Relaxed point defects in Ge15Si2 (F-43m)

Each is one defect in a periodic cell, named by the atoms that it adds and removes. Nearby atoms may have rearranged, and its site needn't be the most stable one. Unless it was free, the lattice is the bulk crystal's, which may come from another functional.

One Ge vacancy (Ge59Si8, charge +2), loosely relaxed in r2SCAN:
67
Lattice="-7.5898 -7.5898 0 7.5898 -7.5898 0 0 0 15.1795" pbc="T T T"
Ge -0.003 -0.007 0.01
Ge -2.947 -10.535 0.089
Ge 2.9 -4.685 0.051
Ge 0.885 -11.489 0.891
Ge 3.896 -8.485 0.865
Ge -3.902 -6.708 0.888
Ge -0.893 -3.697 0.866
Si 6.192 -8.985 1.374
Si -6.201 -6.211 1.386
Ge -2.396 -9.988 2.412
Ge 2.392 -5.199 2.389
Ge -0.06 -10.51 2.935
Ge -2.911 -7.646 2.931
Ge 2.915 -7.538 2.908
Ge 0.06 -4.671 2.907
Ge -6.71 -6.722 3.682
Ge -0.88 -0.881 3.671
Ge 3.789 -3.796 3.8
Ge 0.88 -8.467 3.912
Ge -0.876 -6.705 3.905
Ge 4.673 -7.521 4.641
Ge 0.079 -2.918 4.637
Ge -0.051 -12.273 4.674
Ge -4.675 -7.641 4.669
Ge -2.388 -12.777 5.2
Ge -5.188 -9.981 5.204
Si 1.392 -8.954 6.213
Si -1.368 -6.199 6.208
Ge 0.887 -11.257 6.732
Ge 3.691 -8.429 6.69
Ge -3.664 -6.712 6.724
Ge -0.84 -3.895 6.68
Ge -4.667 -10.504 7.542
Ge 4.673 -4.675 7.538
Ge 0.014 -7.575 7.597
Ge -4.563 -4.577 7.566
Ge -2.831 -2.837 7.61
Ge -0.869 -11.253 8.466
Ge -3.668 -8.445 8.48
Ge 3.685 -6.713 8.476
Ge 0.883 -3.901 8.462
Si -1.365 -8.948 8.983
Si 1.393 -6.199 8.987
Ge -2.423 -2.443 9.977
Ge 4.642 -7.682 10.502
Ge -0.074 -2.934 10.492
Ge -0.079 -12.189 10.606
Ge -4.585 -7.568 10.606
Ge -3.946 -3.978 11.218
Ge -0.862 -8.454 11.284
Ge 0.888 -6.698 11.288
Ge -6.722 -8.453 11.505
Ge 6.691 -6.745 11.516
Ge 0.034 -10.466 12.346
Ge 2.917 -7.679 12.256
Ge -0.075 -4.658 12.252
Ge -2.854 -7.553 12.355
Ge 2.393 -10.041 12.738
Ge -2.42 -5.2 12.753
Si 6.194 -6.221 13.814
Si 1.382 -1.386 13.806
Ge -0.904 -11.506 14.349
Ge -3.917 -8.489 14.346
Ge 3.889 -6.731 14.295
Ge 0.866 -3.691 14.296
Ge 2.921 -10.529 15.092
Ge -2.928 -4.676 15.099

One Ge vacancy (Ge59Si8, charge +4), relaxed in r2SCAN:
67
Lattice="-7.5898 -7.5898 0 7.5898 -7.5898 0 0 0 15.1795" pbc="T T T"
Ge -0.011 -0.01 0.034
Ge -2.939 -10.539 0.075
Ge 2.91 -4.693 0.062
Ge 0.877 -11.503 0.909
Ge 3.897 -8.483 0.884
Ge -3.914 -6.718 0.912
Ge -0.896 -3.696 0.889
Si 6.185 -8.987 1.387
Si -6.212 -6.221 1.405
Ge -2.398 -9.993 2.401
Ge 2.38 -5.206 2.391
Ge -0.069 -10.503 2.929
Ge -2.911 -7.659 2.931
Ge 2.902 -7.539 2.909
Ge 0.055 -4.68 2.916
Ge 6.697 -8.477 3.683
Ge -6.725 -6.734 3.695
Ge 3.783 -3.797 3.782
Ge 0.87 -8.465 3.899
Ge -0.883 -6.712 3.896
Ge -0.075 -12.281 4.645
Ge -4.686 -7.668 4.648
Ge 4.661 -7.53 4.632
Ge 0.064 -2.924 4.633
Ge 5.191 -5.195 5.171
Ge 2.385 -2.406 5.175
Si 1.384 -8.941 6.198
Si -1.356 -6.202 6.197
Ge 0.861 -11.242 6.682
Ge 3.678 -8.419 6.684
Ge -3.655 -6.734 6.677
Ge -0.834 -3.9 6.679
Ge -4.568 -4.576 7.321
Ge 4.663 -4.673 7.494
Ge 2.915 -2.924 7.501
Ge 0.024 -7.563 7.584
Ge -2.856 -2.858 7.563
Ge -0.902 -11.244 8.44
Ge -3.649 -8.492 8.446
Ge 0.889 -3.896 8.445
Ge 3.686 -6.697 8.452
Si -1.34 -8.937 8.963
Si 1.399 -6.185 8.966
Ge 5.211 -9.966 9.922
Ge 4.636 -7.646 10.481
Ge -0.066 -2.947 10.479
Ge -0.288 -12.166 10.606
Ge -4.564 -7.866 10.612
Ge -0.828 -8.436 11.266
Ge 0.912 -6.68 11.265
Ge 6.668 -6.74 11.53
Ge 0.846 -0.9 11.534
Ge -3.636 -3.64 11.555
Ge 0.032 -10.478 12.329
Ge -2.867 -7.598 12.338
Ge 2.923 -7.624 12.26
Ge -0.043 -4.663 12.26
Ge 2.374 -9.946 12.842
Ge -2.364 -5.247 12.836
Si 6.2 -6.225 13.833
Si 1.367 -1.389 13.838
Ge 3.898 -6.731 14.315
Ge 0.871 -3.694 14.319
Ge -0.887 -11.511 14.355
Ge -3.925 -8.486 14.364
Ge 2.911 -10.53 15.157
Ge -2.933 -4.687 15.158

One Ge vacancy (Ge59Si8, charge -2), loosely relaxed in r2SCAN:
67
Lattice="-7.5898 -7.5898 0 7.5898 -7.5898 0 0 0 15.1795" pbc="T T T"
Ge 0.002 -15.174 0.011
Ge -2.919 -10.505 0.087
Ge 2.916 -4.671 0.055
Ge 0.881 -11.476 0.893
Ge 3.893 -8.48 0.867
Ge -3.895 -6.706 0.892
Ge -0.895 -3.696 0.867
Si 6.2 -8.973 1.387
Si -6.197 -6.196 1.406
Ge -2.363 -9.953 2.428
Ge 2.418 -5.17 2.406
Ge 2.944 -7.513 2.93
Ge 0.079 -4.647 2.925
Ge -0.022 -10.502 2.986
Ge -2.921 -7.608 2.983
Ge 6.735 -8.442 3.688
Ge -6.676 -6.675 3.729
Ge -3.76 -11.354 3.825
Ge -0.859 -6.686 3.946
Ge 0.906 -8.442 3.951
Ge 4.695 -7.488 4.675
Ge 0.118 -2.892 4.663
Ge 0.077 -12.21 4.83
Ge -4.626 -7.513 4.829
Ge -2.317 -12.749 5.223
Ge -5.153 -9.912 5.218
Si 1.412 -8.948 6.263
Si -1.369 -6.176 6.252
Ge 3.719 -8.452 6.708
Ge -0.855 -3.858 6.694
Ge 1.145 -11.291 7.011
Ge -3.697 -6.458 7.006
Ge -3.135 -3.146 7.433
Ge -2.916 -12.246 7.536
Ge -4.656 -10.511 7.533
Ge 0.006 -7.578 7.628
Ge -0.903 -11.252 8.485
Ge -3.657 -8.49 8.475
Ge 3.694 -6.7 8.465
Ge 0.894 -3.899 8.46
Si -1.379 -8.966 9.008
Si 1.399 -6.199 8.998
Ge 2.272 -12.88 9.54
Ge -2.461 -2.475 9.784
Ge 0.017 -12.299 10.484
Ge 4.663 -7.72 10.464
Ge -4.713 -7.568 10.472
Ge -0.127 -2.934 10.467
Ge 3.683 -11.492 11.148
Ge -0.886 -8.47 11.305
Ge 0.874 -6.72 11.293
Ge 6.674 -6.746 11.487
Ge 0.846 -0.909 11.485
Ge 0.041 -10.549 12.238
Ge 2.928 -7.696 12.23
Ge -2.967 -7.551 12.238
Ge -0.11 -4.659 12.235
Ge 2.387 -10.056 12.686
Ge -2.464 -5.197 12.688
Si 6.194 -6.22 13.794
Si 1.372 -1.389 13.795
Ge -0.885 -11.499 14.31
Ge -3.918 -8.469 14.313
Ge 3.892 -6.733 14.285
Ge 0.86 -3.697 14.283
Ge 2.911 -10.519 15.054
Ge -2.931 -4.672 15.056

One Ge vacancy (Ge59Si8, charge -4), loosely relaxed in r2SCAN:
67
Lattice="-7.5898 -7.5898 0 7.5898 -7.5898 0 0 0 15.1795" pbc="T T T"
Ge -7.587 -7.586 0.002
Ge -2.918 -10.505 0.073
Ge 2.92 -4.666 0.066
Ge 0.88 -11.485 0.884
Ge 3.9 -8.47 0.881
Ge -3.895 -6.716 0.889
Ge -0.881 -3.686 0.879
Si 6.205 -8.966 1.393
Si -6.199 -6.205 1.404
Ge -2.388 -9.976 2.414
Ge 2.394 -5.191 2.408
Ge 2.918 -7.537 2.94
Ge 0.058 -4.663 2.935
Ge -0.06 -10.521 2.957
Ge -2.935 -7.639 2.959
Ge 0.896 -14.275 3.723
Ge 6.721 -8.456 3.7
Ge -3.788 -11.38 3.821
Ge 0.875 -8.47 3.948
Ge -0.886 -6.705 3.944
Ge 4.661 -7.536 4.701
Ge 0.067 -2.927 4.696
Ge 0.012 -12.199 4.794
Ge -4.634 -7.579 4.785
Ge -2.354 -12.78 5.213
Ge -5.193 -9.952 5.208
Si 1.38 -9.039 6.247
Si -1.447 -6.198 6.236
Ge 3.697 -8.532 6.741
Ge -0.952 -3.862 6.739
Ge 1.274 -11.463 6.894
Ge -3.852 -6.362 6.878
Ge -2.9 -12.245 7.546
Ge -4.656 -10.497 7.542
Ge -0.01 -7.593 7.586
Ge -3.243 -3.242 7.62
Ge -0.817 -11.273 8.422
Ge -3.676 -8.407 8.42
Ge 0.873 -3.901 8.444
Ge 3.687 -6.718 8.451
Si -1.395 -8.979 8.97
Si 1.388 -6.208 8.968
Ge 2.441 -12.708 9.554
Ge -2.425 -2.437 9.883
Ge 0.136 -12.269 10.479
Ge 4.68 -7.683 10.484
Ge -4.69 -7.445 10.464
Ge -0.089 -2.918 10.492
Ge -0.882 -8.463 11.272
Ge 0.886 -6.713 11.274
Ge -3.849 -3.852 11.287
Ge -0.876 -14.289 11.467
Ge -6.702 -8.46 11.466
Ge 0.068 -10.521 12.227
Ge 2.931 -7.668 12.24
Ge -2.944 -7.521 12.226
Ge -0.071 -4.66 12.242
Ge 2.407 -10.01 12.747
Ge -2.414 -5.179 12.751
Si -6.206 -8.965 13.781
Si 6.207 -6.208 13.781
Ge -0.871 -11.488 14.292
Ge -3.903 -8.459 14.292
Ge 3.902 -6.719 14.291
Ge 0.874 -3.682 14.29
Ge 2.922 -10.517 15.092
Ge -2.919 -4.67 15.097

One Ge vacancy (Ge59Si8, charge +1, atomic moments summing to 0.5 μB), loosely relaxed in r2SCAN:
67
Lattice="-7.5898 -7.5898 0 7.5898 -7.5898 0 0 0 15.1795" pbc="T T T"
Ge 0 -0.008 0.006
Ge -2.942 -10.535 0.091
Ge 2.904 -4.688 0.051
Ge 0.888 -11.486 0.885
Ge 3.897 -8.488 0.854
Ge -3.902 -6.711 0.888
Ge -0.9 -3.703 0.864
Si 6.193 -8.985 1.372
Si -6.201 -6.207 1.388
Ge -2.395 -9.983 2.414
Ge 2.39 -5.195 2.391
Ge -0.058 -10.504 2.933
Ge -2.92 -7.64 2.944
Ge 2.916 -7.534 2.901
Ge 0.055 -4.67 2.913
Ge 6.708 -8.469 3.671
Ge -6.709 -6.716 3.687
Ge 3.788 -3.789 3.806
Ge 0.878 -8.456 3.916
Ge -0.886 -6.7 3.925
Ge 4.67 -7.514 4.639
Ge 0.081 -2.914 4.644
Ge -0.047 -12.263 4.678
Ge -4.675 -7.623 4.703
Ge -2.387 -12.772 5.202
Ge -5.188 -9.972 5.212
Si 1.387 -8.948 6.217
Si -1.396 -6.19 6.229
Ge 0.906 -11.258 6.733
Ge 3.69 -8.427 6.689
Ge -0.845 -3.889 6.689
Ge -3.7 -6.674 6.783
Ge -2.92 -12.257 7.539
Ge -4.665 -10.5 7.544
Ge 4.748 -10.425 7.61
Ge 0.001 -7.571 7.601
Ge 2.992 -12.142 7.737
Ge -0.866 -11.244 8.448
Ge -3.685 -8.453 8.514
Ge 3.687 -6.708 8.474
Ge 0.885 -3.899 8.469
Si -1.376 -8.95 8.987
Si 1.392 -6.198 8.989
Ge -2.403 -2.419 9.959
Ge 4.671 -7.662 10.498
Ge -0.078 -2.944 10.506
Ge -0.038 -12.192 10.573
Ge -4.62 -7.546 10.601
Ge -3.949 -3.982 11.129
Ge -0.859 -8.467 11.285
Ge 0.892 -6.711 11.29
Ge 6.739 -6.754 11.503
Ge 0.897 -0.909 11.507
Ge 2.933 -7.684 12.242
Ge 0.052 -10.476 12.328
Ge -2.885 -7.603 12.323
Ge -0.094 -4.676 12.253
Ge 2.414 -10.057 12.703
Ge -2.448 -5.239 12.709
Si 6.208 -6.218 13.797
Si 1.383 -1.4 13.815
Ge -0.896 -11.502 14.337
Ge -3.915 -8.495 14.347
Ge 3.9 -6.73 14.285
Ge 0.862 -3.704 14.295
Ge 2.924 -10.534 15.066
Ge -2.927 -4.688 15.066

One Ge vacancy (Ge59Si8, charge +3, atomic moments summing to 0.5 μB), relaxed in r2SCAN:
67
Lattice="-7.5898 -7.5898 0 7.5898 -7.5898 0 0 0 15.1795" pbc="T T T"
Ge -0.007 -0.008 0.021
Ge -2.939 -10.535 0.075
Ge 2.909 -4.689 0.058
Ge 0.881 -11.493 0.897
Ge 3.896 -8.481 0.877
Ge -3.909 -6.713 0.9
Ge -0.895 -3.696 0.88
Si 6.187 -8.985 1.381
Si -6.209 -6.214 1.394
Ge -2.397 -9.99 2.403
Ge 2.387 -5.2 2.391
Ge -0.066 -10.505 2.93
Ge -2.913 -7.653 2.93
Ge 2.907 -7.537 2.91
Ge 0.057 -4.675 2.915
Ge 6.702 -8.475 3.678
Ge -6.721 -6.73 3.686
Ge 3.786 -3.793 3.794
Ge 0.873 -8.465 3.905
Ge -0.882 -6.709 3.901
Ge 4.665 -7.526 4.64
Ge 0.07 -2.922 4.639
Ge -0.066 -12.278 4.655
Ge -4.683 -7.654 4.656
Ge -2.395 -12.78 5.191
Ge 2.392 -2.398 5.192
Si 1.386 -8.948 6.204
Si -1.364 -6.199 6.203
Ge 0.861 -11.247 6.704
Ge 3.682 -8.428 6.689
Ge -3.66 -6.728 6.697
Ge -0.843 -3.896 6.683
Ge -4.58 -4.586 7.439
Ge 4.665 -4.674 7.521
Ge 2.917 -2.922 7.522
Ge 0.017 -7.57 7.588
Ge -2.856 -2.856 7.592
Ge -0.885 -11.254 8.456
Ge -3.657 -8.471 8.458
Ge 3.684 -6.706 8.464
Ge 0.883 -3.901 8.452
Si -1.353 -8.946 8.97
Si 1.394 -6.194 8.974
Ge -2.397 -2.4 9.944
Ge 4.643 -7.658 10.491
Ge -0.072 -2.946 10.484
Ge -0.136 -12.19 10.597
Ge -4.584 -7.723 10.603
Ge -0.845 -8.449 11.27
Ge 0.9 -6.691 11.272
Ge -3.781 -3.786 11.408
Ge 6.683 -6.743 11.521
Ge 0.846 -0.89 11.523
Ge 0.045 -10.473 12.332
Ge -2.862 -7.574 12.341
Ge 2.923 -7.642 12.257
Ge -0.056 -4.665 12.254
Ge 2.386 -9.976 12.802
Ge -2.386 -5.23 12.804
Si 6.2 -6.222 13.821
Si 1.375 -1.388 13.825
Ge -0.89 -11.509 14.345
Ge 3.896 -6.729 14.304
Ge 0.869 -3.692 14.308
Ge -3.921 -8.486 14.351
Ge 2.918 -10.525 15.129
Ge -2.931 -4.681 15.133

One Ge vacancy (Ge59Si8, charge -1, atomic moments summing to 0.6 μB), loosely relaxed in r2SCAN:
67
Lattice="-7.5898 -7.5898 0 7.5898 -7.5898 0 0 0 15.1795" pbc="T T T"
Ge -0.013 -15.162 0.007
Ge -2.913 -10.512 0.08
Ge 2.92 -4.671 0.06
Ge 0.871 -11.456 0.864
Ge 3.886 -8.473 0.856
Ge -3.924 -6.702 0.914
Ge -0.9 -3.687 0.885
Si 1.366 -13.768 1.402
Si 6.188 -8.962 1.386
Ge -2.402 -9.93 2.421
Ge 2.38 -5.154 2.403
Ge -0.058 -10.452 2.927
Ge 2.905 -7.497 2.899
Ge -2.986 -7.598 3.015
Ge 0.039 -4.635 2.955
Ge 0.858 -14.235 3.717
Ge 6.704 -8.429 3.687
Ge -3.803 -11.334 3.816
Ge 0.846 -8.384 3.909
Ge -0.95 -6.651 3.991
Ge 4.659 -7.465 4.64
Ge 0.009 -12.153 4.734
Ge 0.054 -2.883 4.691
Ge -4.72 -7.523 4.845
Ge -2.348 -12.732 5.182
Ge -5.203 -9.921 5.232
Si 1.357 -8.893 6.198
Si -1.509 -6.134 6.322
Ge 3.651 -8.372 6.678
Ge -0.946 -3.821 6.736
Ge 1.209 -11.257 6.757
Ge -3.833 -6.618 7.1
Ge -2.864 -12.26 7.517
Ge 4.457 -10.53 7.547
Ge 2.93 -2.983 7.523
Ge -0.043 -7.55 7.604
Ge -0.756 -11.279 8.36
Ge 3.688 -6.675 8.469
Ge 0.862 -3.901 8.467
Ge -3.651 -8.623 8.552
Si -1.334 -9.024 8.983
Si 1.377 -6.196 8.988
Ge -5.05 -5.436 9.66
Ge -2.412 -2.415 9.862
Ge 0.182 -12.343 10.362
Ge 4.685 -7.675 10.478
Ge -0.099 -2.946 10.502
Ge -4.636 -7.696 10.566
Ge -3.787 -3.904 11.207
Ge -0.838 -8.525 11.283
Ge 0.892 -6.74 11.287
Ge -0.856 -14.314 11.451
Ge 0.86 -0.925 11.52
Ge 0.126 -10.608 12.177
Ge 2.944 -7.7 12.227
Ge -2.888 -7.604 12.293
Ge -0.07 -4.688 12.259
Ge 2.444 -10.07 12.688
Ge -2.408 -5.237 12.738
Si 6.203 -6.209 13.761
Si 1.373 -1.389 13.826
Ge -0.872 -11.489 14.263
Ge -3.916 -8.473 14.346
Ge 3.9 -6.726 14.276
Ge 0.867 -3.698 14.307
Ge 2.925 -10.526 15.057
Ge -2.923 -4.687 15.084

One Ge vacancy (Ge59Si8, charge -3, atomic moments summing to 0.6 μB), loosely relaxed in r2SCAN:
67
Lattice="-7.5898 -7.5898 0 7.5898 -7.5898 0 0 0 15.1795" pbc="T T T"
Ge -7.589 -7.589 0.007
Ge -2.919 -10.507 0.081
Ge 2.918 -4.67 0.059
Ge 0.881 -11.481 0.888
Ge 3.894 -8.477 0.874
Ge -3.894 -6.711 0.888
Ge -0.888 -3.693 0.872
Si 6.201 -8.972 1.391
Si -6.198 -6.202 1.403
Ge -2.37 -9.962 2.421
Ge 2.41 -5.179 2.405
Ge 2.935 -7.523 2.935
Ge 0.073 -4.653 2.93
Ge -0.035 -10.51 2.972
Ge -2.922 -7.621 2.968
Ge -6.68 -6.679 3.725
Ge -0.859 -0.858 3.694
Ge -3.769 -11.366 3.82
Ge 0.895 -8.453 3.949
Ge -0.866 -6.693 3.944
Ge 4.683 -7.503 4.686
Ge 0.095 -2.908 4.68
Ge 0.056 -12.202 4.815
Ge -4.624 -7.546 4.803
Ge -2.326 -12.757 5.219
Ge -5.17 -9.932 5.21
Si -1.398 -6.185 6.245
Si 1.405 -8.978 6.257
Ge 3.721 -8.483 6.723
Ge -0.903 -3.853 6.716
Ge -3.759 -6.426 6.943
Ge 1.19 -11.352 6.971
Ge -2.909 -12.245 7.54
Ge 4.4 -10.778 7.516
Ge -4.654 -10.504 7.535
Ge 0.004 -7.58 7.613
Ge -3.661 -8.455 8.448
Ge 0.885 -3.898 8.45
Ge -0.873 -11.255 8.461
Ge 3.691 -6.706 8.46
Si -1.384 -8.965 8.996
Si 1.397 -6.199 8.988
Ge 2.338 -12.804 9.557
Ge -2.45 -2.459 9.827
Ge 0.062 -12.286 10.483
Ge 4.668 -7.705 10.475
Ge -4.704 -7.515 10.465
Ge -0.114 -2.929 10.477
Ge -3.883 -3.881 11.211
Ge -0.886 -8.467 11.296
Ge 0.877 -6.717 11.287
Ge 6.689 -6.728 11.479
Ge 0.863 -0.894 11.474
Ge 0.048 -10.54 12.234
Ge 2.926 -7.687 12.236
Ge -2.961 -7.542 12.232
Ge -0.095 -4.661 12.237
Ge 2.391 -10.039 12.714
Ge -2.443 -5.192 12.716
Si 6.197 -6.218 13.789
Si 1.374 -1.386 13.786
Ge -0.88 -11.498 14.302
Ge -3.915 -8.467 14.304
Ge 3.894 -6.73 14.288
Ge 0.866 -3.694 14.285
Ge 2.916 -10.52 15.069
Ge -2.925 -4.672 15.073

One Si vacancy (Ge60Si7, charge +2), loosely relaxed in r2SCAN:
67
Lattice="-7.5898 -7.5898 0 7.5898 -7.5898 0 0 0 15.1795" pbc="T T T"
Ge -7.567 -7.578 0.007
Ge -2.937 -10.52 0.061
Ge 2.915 -4.677 0.059
Ge 0.83 -11.4 0.817
Ge -3.851 -6.747 0.826
Ge 3.907 -8.451 0.895
Ge -0.866 -3.678 0.882
Si 6.205 -8.964 1.405
Ge -2.415 -9.993 2.387
Ge 2.394 -5.196 2.388
Ge -0.085 -10.505 2.924
Ge -2.923 -7.658 2.922
Ge 2.925 -7.523 2.93
Ge 0.071 -4.659 2.912
Ge 6.657 -8.518 3.711
Ge 0.818 -14.35 3.81
Ge 3.789 -3.803 3.793
Ge 0.884 -8.455 3.898
Ge -0.877 -6.692 3.896
Ge -0.086 -12.229 4.673
Ge -4.649 -7.674 4.668
Ge 4.647 -7.526 4.691
Ge 0.069 -2.945 4.681
Ge 5.184 -5.194 5.201
Ge 2.395 -2.41 5.196
Si 1.385 -8.962 6.201
Si -1.378 -6.204 6.205
Ge 0.892 -11.268 6.718
Ge 3.683 -8.467 6.732
Ge -3.681 -6.69 6.715
Ge -0.877 -3.898 6.729
Ge 4.667 -4.669 7.532
Ge 2.921 -2.92 7.527
Ge 0.009 -7.584 7.591
Ge 2.921 -12.247 7.656
Ge -2.921 -2.921 7.659
Ge -0.886 -11.276 8.46
Ge -3.685 -8.467 8.458
Ge 3.693 -6.709 8.477
Ge 0.883 -3.893 8.479
Si -1.381 -8.967 8.962
Si 1.392 -6.199 8.981
Ge 2.387 -12.782 9.98
Ge -2.393 -2.396 9.988
Ge 0.059 -12.265 10.499
Ge 4.673 -7.656 10.516
Ge -4.675 -7.533 10.496
Ge -0.071 -2.919 10.517
Ge -0.864 -8.455 11.263
Ge 0.893 -6.705 11.283
Ge 3.791 -11.386 11.379
Ge 6.708 -6.711 11.491
Ge 0.874 -0.875 11.49
Ge 0.069 -10.506 12.224
Ge -2.912 -7.52 12.222
Ge 2.924 -7.657 12.259
Ge -0.062 -4.666 12.259
Ge 2.388 -9.988 12.772
Ge -2.393 -5.189 12.773
Si -1.391 -13.784 13.794
Si -6.189 -8.977 13.786
Ge -0.932 -11.482 14.234
Ge -3.896 -8.498 14.241
Ge 3.896 -6.719 14.3
Ge 0.877 -3.691 14.296
Ge 2.946 -10.51 15.096
Ge -2.913 -4.647 15.099

One Si vacancy (Ge60Si7, charge -2), loosely relaxed in r2SCAN:
67
Lattice="-7.5898 -7.5898 0 7.5898 -7.5898 0 0 0 15.1795" pbc="T T T"
Ge 2.865 -10.463 0.002
Ge -7.285 -7.639 0.032
Ge -2.885 -10.562 0.057
Ge 2.944 -4.705 0.069
Ge -4.425 -6.819 0.786
Ge 3.998 -8.465 0.89
Ge -0.927 -3.717 0.864
Ge 0.983 -11.699 1.06
Si -1.272 -1.356 1.401
Ge -2.436 -9.934 2.384
Ge 2.383 -5.182 2.395
Ge -0.099 -10.451 2.913
Ge -3.115 -7.614 2.881
Ge 2.928 -7.516 2.912
Ge 0.045 -4.645 2.918
Ge 0.953 -14.111 3.367
Ge 6.796 -8.35 3.695
Ge -3.815 -11.352 3.798
Ge -0.97 -6.69 3.836
Ge 0.848 -8.417 3.892
Ge 0.053 -2.881 4.649
Ge -0.073 -12.216 4.654
Ge -4.807 -7.57 4.697
Ge 4.682 -7.507 4.659
Ge -2.401 -12.754 5.194
Ge -5.216 -9.944 5.193
Si 1.39 -8.936 6.197
Si -1.405 -6.189 6.168
Ge 0.873 -11.247 6.698
Ge 3.693 -8.448 6.71
Ge -3.695 -6.701 6.7
Ge -0.886 -3.882 6.69
Ge -2.921 -12.243 7.529
Ge -4.676 -10.498 7.518
Ge -0.009 -7.563 7.572
Ge 2.908 -12.245 7.652
Ge 4.658 -10.504 7.657
Ge -0.875 -11.271 8.475
Ge -3.677 -8.456 8.451
Ge 3.704 -6.704 8.483
Ge 0.871 -3.903 8.457
Si -1.377 -8.963 8.964
Si 1.395 -6.205 8.974
Ge 2.388 -12.779 9.987
Ge 5.18 -9.992 9.995
Ge 0.058 -12.254 10.53
Ge 4.69 -7.649 10.535
Ge -4.665 -7.529 10.49
Ge -0.089 -2.952 10.506
Ge -0.855 -8.482 11.271
Ge 0.902 -6.722 11.281
Ge 3.783 -11.389 11.412
Ge -0.847 -14.314 11.532
Ge 0.886 -0.912 11.451
Ge -2.912 -7.558 12.235
Ge 0.073 -10.523 12.294
Ge 2.954 -7.648 12.291
Ge -0.102 -4.706 12.255
Ge 2.398 -9.977 12.821
Ge -2.434 -5.222 12.829
Si 1.444 -1.526 13.699
Si -1.235 -13.81 13.874
Ge -3.886 -8.574 14.229
Ge 4.013 -6.72 14.317
Ge 0.871 -3.78 14.294
Ge -0.76 -11.491 14.413
Ge -3.074 -4.715 15.16

One Si vacancy (Ge60Si7, charge -4), loosely relaxed in r2SCAN:
67
Lattice="-7.5898 -7.5898 0 7.5898 -7.5898 0 0 0 15.1795" pbc="T T T"
Ge -2.963 -4.735 0.001
Ge -2.923 -10.508 0.054
Ge 2.913 -4.666 0.06
Ge 0.131 -15.014 0.154
Ge 3.905 -8.501 0.869
Ge -0.919 -3.672 0.882
Ge 0.962 -11.918 0.976
Ge -4.351 -6.621 0.998
Si 6.224 -8.939 1.345
Ge -2.373 -9.967 2.387
Ge 2.387 -5.188 2.396
Ge -0.03 -10.54 2.866
Ge -2.94 -7.609 2.853
Ge 2.915 -7.532 2.913
Ge 0.054 -4.661 2.921
Ge -6.573 -6.595 3.174
Ge 6.79 -8.381 3.64
Ge -3.783 -11.373 3.786
Ge 0.866 -8.484 3.892
Ge -0.895 -6.72 3.89
Ge -0.004 -12.317 4.609
Ge -4.725 -7.59 4.611
Ge 4.694 -7.539 4.64
Ge 0.065 -2.885 4.64
Ge -2.359 -12.785 5.168
Ge -5.19 -9.947 5.169
Si 1.4 -8.967 6.198
Si -1.381 -6.192 6.197
Ge 0.877 -11.278 6.668
Ge 3.698 -8.456 6.7
Ge -3.688 -6.723 6.671
Ge -0.865 -3.881 6.698
Ge -2.907 -12.257 7.503
Ge -4.661 -10.507 7.504
Ge 0.008 -7.58 7.583
Ge -4.672 -4.672 7.641
Ge -2.92 -2.921 7.656
Ge -0.867 -11.272 8.455
Ge -3.68 -8.459 8.454
Ge 3.696 -6.709 8.472
Ge 0.884 -3.889 8.472
Si -1.381 -8.967 8.969
Si 1.391 -6.201 8.98
Ge 2.394 -12.784 9.978
Ge -2.397 -2.406 9.996
Ge 0.057 -12.252 10.507
Ge 4.666 -7.657 10.526
Ge -4.666 -7.532 10.515
Ge -0.061 -2.916 10.532
Ge -0.886 -8.472 11.282
Ge 0.876 -6.706 11.288
Ge -3.799 -3.805 11.405
Ge -6.713 -8.456 11.526
Ge 6.701 -6.703 11.513
Ge 0.05 -10.526 12.28
Ge 2.914 -7.668 12.279
Ge -2.937 -7.551 12.292
Ge -0.073 -4.66 12.284
Ge 2.383 -10.004 12.821
Ge -2.404 -5.207 12.829
Si 6.216 -6.242 13.826
Si 1.337 -1.339 13.847
Ge 3.904 -6.721 14.316
Ge 0.871 -3.659 14.321
Ge -0.838 -11.516 14.369
Ge -3.942 -8.42 14.38
Ge 2.863 -10.559 15.167

One Si vacancy (Ge60Si7, charge +1, atomic moments summing to 0.5 μB), loosely relaxed in r2SCAN:
67
Lattice="-7.5898 -7.5898 0 7.5898 -7.5898 0 0 0 15.1795" pbc="T T T"
Ge -2.944 -10.508 0.06
Ge -7.554 -7.559 0.061
Ge 2.908 -4.663 0.062
Ge 0.841 -11.39 0.792
Ge 3.916 -8.438 0.882
Ge -3.925 -6.749 0.871
Ge -0.897 -3.69 0.892
Si 6.198 -8.971 1.421
Ge -2.409 -9.993 2.384
Ge 2.393 -5.198 2.389
Ge -0.072 -10.502 2.884
Ge -2.936 -7.67 2.944
Ge 2.922 -7.527 2.923
Ge 0.068 -4.666 2.916
Ge -6.729 -6.802 3.701
Ge -0.924 -0.936 3.722
Ge 3.797 -3.805 3.79
Ge 0.879 -8.465 3.89
Ge -0.879 -6.703 3.891
Ge -0.051 -12.27 4.611
Ge -4.658 -7.681 4.69
Ge 4.649 -7.537 4.683
Ge 0.071 -2.953 4.685
Ge -2.379 -12.795 5.174
Ge 2.399 -2.421 5.2
Si 1.387 -8.978 6.189
Si -1.375 -6.211 6.202
Ge 0.895 -11.293 6.681
Ge 3.68 -8.475 6.727
Ge -3.677 -6.703 6.724
Ge -0.873 -3.908 6.733
Ge -2.909 -12.269 7.51
Ge 2.929 -2.932 7.528
Ge 0.016 -7.595 7.582
Ge 2.924 -12.254 7.653
Ge -2.918 -2.923 7.66
Ge -0.874 -11.284 8.444
Ge -3.681 -8.476 8.468
Ge 3.698 -6.713 8.473
Ge 0.887 -3.898 8.485
Si -1.374 -8.973 8.959
Si 1.395 -6.206 8.98
Ge -5.197 -5.197 9.979
Ge -2.391 -2.392 9.99
Ge 0.065 -12.258 10.495
Ge 4.682 -7.646 10.521
Ge -4.674 -7.536 10.506
Ge -0.07 -2.917 10.526
Ge -0.868 -8.448 11.258
Ge 0.887 -6.694 11.286
Ge 3.791 -11.382 11.381
Ge -0.875 -14.287 11.514
Ge 0.871 -0.871 11.509
Ge 0.071 -10.492 12.212
Ge -2.919 -7.526 12.241
Ge 2.927 -7.638 12.26
Ge -0.079 -4.661 12.273
Ge 2.391 -9.969 12.758
Ge -2.412 -5.192 12.795
Si -1.371 -13.742 13.822
Si -6.207 -8.97 13.807
Ge -0.916 -11.423 14.24
Ge -3.917 -8.489 14.262
Ge 3.912 -6.696 14.301
Ge 0.857 -3.688 14.314
Ge 2.92 -10.464 15.087
Ge -2.967 -4.642 15.119
